Relaxed structures from a DFT study of an interstitial N2 molecule in amorphous In-Ga-Zn oxide (In:Ga:Zn = 2:1:3)

They can include metastable forms and reference structures, such as a clean host or a free molecule. Learned potentials proposed many of the starting structures, and made any amorphous part.

A periodic cell (Ga12In24N2O90Zn36), relaxed in r2SCAN:
164
Lattice="12.6329 0 0 0 12.6329 0 0 0 12.6329" pbc="T T T"
Ga 8.954 4.454 0.105
Zn 8.53 9.369 0.126
In 6.45 12.007 0.076
O 3.429 2.065 0.393
Zn 4.118 5.682 0.427
In 1.782 8.463 0.408
Zn 1.476 1.763 0.489
Ga 0.695 5.098 0.529
Zn 10.985 7.088 0.458
Zn 11.454 9.928 0.459
O 1.631 10.838 0.63
O 8.45 11.219 0.705
Zn 10.808 0.629 0.842
O 2.234 6.172 0.841
O 12.148 1.982 0.867
O 5.409 7.121 0.857
O 5.598 10.291 1.048
O 6.263 1.075 1.267
O 12.479 8.457 1.274
Zn 3.567 10.884 1.272
O 4.95 4.198 1.511
O 11.229 11.508 1.638
O 9.499 3.781 1.727
In 7.335 6.634 1.667
In 7.932 2.269 1.861
O 7.864 8.612 1.894
O 2.934 9.036 2.079
Zn 0.586 11.699 2.118
Zn 3.714 2.686 2.195
O 0.361 4.435 2.248
O 10.58 6.358 2.197
O 9.44 0.879 2.329
Ga 9.3 11.623 2.309
O 1.501 0.824 2.373
Zn 4.51 8.033 2.376
Ga 6.698 9.892 2.504
Zn 0.384 2.435 2.777
Zn 2.163 5.659 2.844
Zn 11.749 7.669 2.984
O 3.974 11.673 3.045
Zn 5.734 0.168 3.118
O 6.948 5.207 3.056
O 7.279 11.52 3.122
In 10.97 4.566 3.229
Ga 5.065 4.871 3.314
O 4.104 6.465 3.35
O 3.166 4.083 3.492
Zn 1.554 8.955 3.519
O 4.607 1.676 3.576
O 1.026 7.073 3.611
O 5.528 9.126 3.745
O 0.903 10.732 3.759
O 7.565 2.323 3.898
O 11.52 2.425 4.01
O 9.76 11.114 3.995
In 2.837 0.639 4.082
In 9.593 1.805 4.403
N 8.996 6.922 4.37
N 7.921 7.157 4.381
O 11.327 8.684 4.477
O 1.595 2.337 4.646
In 3.989 10.382 4.701
In 11.692 10.729 4.744
O 9.584 4.077 4.914
In 7.552 4.21 4.988
O 5.469 4.381 5.069
O 11.967 5.283 5.062
Zn 3.773 7.04 5.149
O 2.75 8.742 5.211
In 7.98 11.553 5.181
Ga 0.73 6.38 5.309
Zn 5.707 1.99 5.354
Ga 2.748 3.706 5.351
O 6.074 12.571 5.365
Zn 6.366 8.686 5.558
Zn 9.765 8.847 5.599
O 2.477 5.644 5.697
O 8.002 9.56 5.725
O 3.163 12.036 5.783
O 9.213 0.453 5.899
In 0.058 1.84 5.894
O 12.282 12.432 5.897
O 3.937 2.456 6.082
O 5.283 7.28 6.333
O 5.045 9.955 6.532
In 10.59 5.002 6.637
O 7.177 2.576 6.651
Zn 5.533 5.409 6.738
O 10.888 10.123 6.711
O 10.067 7.12 6.817
O 0.574 7.479 6.752
Zn 1.45 11.92 6.821
O 7.519 5.481 6.901
Ga 1.998 8.643 6.942
O 11.595 3.099 7.014
In 5.097 11.934 7.149
O 1.88 3.812 7.312
Zn 11.555 8.352 7.395
Zn 10.99 11.944 7.408
Zn 8.186 0.958 7.51
O 1.328 10.181 7.515
O 1.426 1.064 7.585
Zn 8.417 7.108 7.785
Zn 2.671 5.573 7.866
In 3.22 2.206 7.956
O 4.511 4.679 8.225
O 3.057 7.726 8.161
In 5.064 8.418 8.187
O 6.996 12.087 8.156
In 7.476 3.832 8.303
O 9.543 4.033 8.319
Zn 0.297 3.842 8.383
O 9.889 0.542 8.535
Zn 10.542 2.325 8.476
O 7.15 8.342 8.605
O 4.583 0.631 8.66
O 11.871 5.423 8.821
O 12.219 11.928 9.048
O 11.934 8.513 9.301
Zn 0.443 10.137 9.268
Zn 0.7 0.913 9.412
O 7.63 2.005 9.399
O 5.038 10.196 9.388
Ga 6.283 0.685 9.619
In 7.304 10.339 9.552
O 12.163 2.496 9.654
O 9.287 6.934 9.722
Zn 10.162 5.208 9.785
O 2.108 5.702 9.792
O 9.359 10.342 9.85
O 2.625 2.387 9.895
Ga 5.056 5.227 9.888
O 6.894 5.012 9.951
In 0.195 6.712 10.133
O 5.038 7.074 10.062
Zn 10.22 8.663 10.237
O 2.067 10.906 10.233
Zn 3.062 7.508 10.299
In 10.48 12.02 10.305
In 7.374 7.008 10.565
Ga 3.78 10.445 10.709
Zn 2.443 4.064 10.787
O 7.069 12.063 10.786
O 5.409 1.623 10.992
Zn 8.655 2.143 11.013
In 3.452 0.938 11.139
O 1.365 8.105 11.067
O 9.954 3.903 11.272
O 1.292 0.655 11.438
O 4.334 4.534 11.447
O 7.158 8.92 11.411
O 11.913 10.972 11.533
O 10.179 1.062 11.61
In 11.748 2.809 11.634
Ga 1.023 11.483 11.656
O 3.692 8.923 11.776
O 12.085 5.888 12.032
O 4.21 11.778 11.97
O 1.088 3.637 12.108
O 10.205 8.614 12.232
Zn 5.492 8.732 12.351
In 5.465 2.917 12.539
O 7.627 3.08 12.512
O 8.204 6.103 12.503

A periodic cell (Ga12In24N2O90Zn36), relaxed in HSE06:
164
Lattice="12.6329 0 0 0 12.6329 0 0 0 12.6329" pbc="T T T"
Ga 8.944 4.454 0.113
Zn 8.523 9.354 0.135
In 6.452 12.003 0.082
O 3.432 2.086 0.393
Zn 4.117 5.669 0.438
In 1.779 8.46 0.407
Zn 1.473 1.762 0.472
Ga 0.697 5.085 0.532
Zn 11.024 7.107 0.462
Zn 11.46 9.938 0.45
O 1.625 10.842 0.629
O 8.432 11.203 0.726
Zn 10.802 0.629 0.815
O 12.144 1.979 0.837
O 2.233 6.152 0.851
O 5.384 7.128 0.868
O 5.594 10.298 1.042
O 6.268 1.068 1.262
O 12.489 8.47 1.279
Zn 3.561 10.874 1.269
O 4.97 4.193 1.522
O 11.218 11.517 1.629
O 9.476 3.79 1.736
In 7.296 6.635 1.656
In 7.93 2.261 1.852
O 7.835 8.6 1.892
O 2.92 9.026 2.066
Zn 0.581 11.695 2.122
Zn 3.735 2.692 2.203
O 0.357 4.415 2.243
O 10.628 6.339 2.185
O 9.434 0.884 2.312
Ga 9.312 11.631 2.302
O 1.494 0.833 2.372
Zn 4.497 8.035 2.395
Ga 6.692 9.897 2.496
Zn 0.362 2.423 2.773
Zn 2.159 5.657 2.851
Zn 11.754 7.668 2.997
O 3.957 11.663 3.049
Zn 5.719 0.165 3.114
O 6.927 5.266 3.086
O 7.262 11.518 3.127
In 10.972 4.565 3.225
Ga 5.06 4.882 3.327
O 4.092 6.467 3.365
O 3.167 4.082 3.505
Zn 1.56 8.956 3.522
O 4.591 1.662 3.586
O 1.023 7.073 3.63
O 5.52 9.142 3.742
O 0.863 10.717 3.758
O 7.573 2.341 3.876
O 11.507 2.421 4.01
O 9.757 11.141 3.99
In 2.826 0.635 4.069
N 9.059 6.826 4.329
In 9.583 1.81 4.387
N 8.036 7.205 4.357
O 11.266 8.694 4.46
O 1.597 2.32 4.667
In 3.992 10.396 4.712
In 11.669 10.716 4.747
O 9.576 4.07 4.904
In 7.55 4.208 4.977
O 5.477 4.373 5.069
O 11.957 5.287 5.063
Zn 3.765 7.042 5.165
O 2.759 8.757 5.212
In 7.977 11.568 5.16
Ga 0.73 6.369 5.319
Zn 5.697 1.994 5.371
Ga 2.748 3.696 5.361
O 6.077 12.575 5.381
Zn 6.354 8.714 5.554
Zn 9.742 8.865 5.638
O 2.471 5.635 5.706
O 7.986 9.594 5.733
O 3.152 12.045 5.761
O 9.188 0.469 5.872
In 0.048 1.83 5.888
O 12.273 12.431 5.885
O 3.941 2.473 6.107
O 5.291 7.294 6.334
O 5.027 9.97 6.54
O 7.185 2.587 6.649
In 10.571 4.99 6.612
Zn 5.553 5.42 6.728
O 0.587 7.487 6.742
O 10.907 10.112 6.718
O 10.066 7.106 6.821
Zn 1.447 11.913 6.795
O 7.532 5.47 6.893
Ga 2.008 8.648 6.942
O 11.603 3.103 7.001
In 5.123 11.933 7.155
O 1.886 3.8 7.321
Zn 11.562 8.324 7.405
Zn 11.008 11.934 7.41
Zn 8.185 0.949 7.505
O 1.337 10.182 7.512
O 1.411 1.051 7.588
Zn 8.417 7.091 7.796
Zn 2.689 5.553 7.877
In 3.195 2.17 7.95
O 4.529 4.718 8.223
O 3.073 7.745 8.16
In 5.074 8.422 8.191
O 7 12.084 8.175
In 7.493 3.829 8.294
O 9.554 4.037 8.308
Zn 0.29 3.845 8.375
O 9.899 0.543 8.517
Zn 10.557 2.325 8.467
O 4.597 0.63 8.642
O 7.151 8.351 8.604
O 11.887 5.422 8.853
O 12.21 11.92 9.055
O 11.941 8.499 9.314
Zn 0.445 10.133 9.256
Zn 0.693 0.901 9.416
O 7.627 2.007 9.397
O 5.045 10.185 9.397
Ga 6.283 0.685 9.622
In 7.301 10.337 9.565
O 12.165 2.49 9.657
O 9.279 6.936 9.732
Zn 10.166 5.211 9.78
O 2.119 5.703 9.795
O 2.659 2.382 9.894
O 6.906 5.023 9.922
Ga 5.07 5.236 9.886
O 9.35 10.352 9.866
In 0.211 6.703 10.148
O 5.055 7.078 10.071
Zn 10.222 8.671 10.245
O 2.061 10.885 10.238
Zn 3.07 7.513 10.292
In 10.478 12.022 10.293
In 7.374 7.007 10.562
Ga 3.779 10.451 10.706
Zn 2.458 4.058 10.787
O 7.045 12.053 10.795
O 5.414 1.625 10.997
Zn 8.646 2.151 11.016
O 1.374 8.082 11.085
In 3.465 0.952 11.158
O 9.957 3.911 11.289
O 1.318 0.647 11.429
O 4.355 4.538 11.446
O 7.157 8.902 11.414
O 11.912 11.004 11.539
O 10.17 1.058 11.585
In 11.743 2.816 11.623
Ga 1.03 11.481 11.653
O 3.69 8.934 11.77
O 12.103 5.893 12.037
O 4.202 11.786 11.959
O 1.08 3.639 12.094
O 10.208 8.62 12.242
Zn 5.485 8.728 12.35
In 5.465 2.923 12.534
O 7.62 3.078 12.519
O 8.166 6.087 12.512
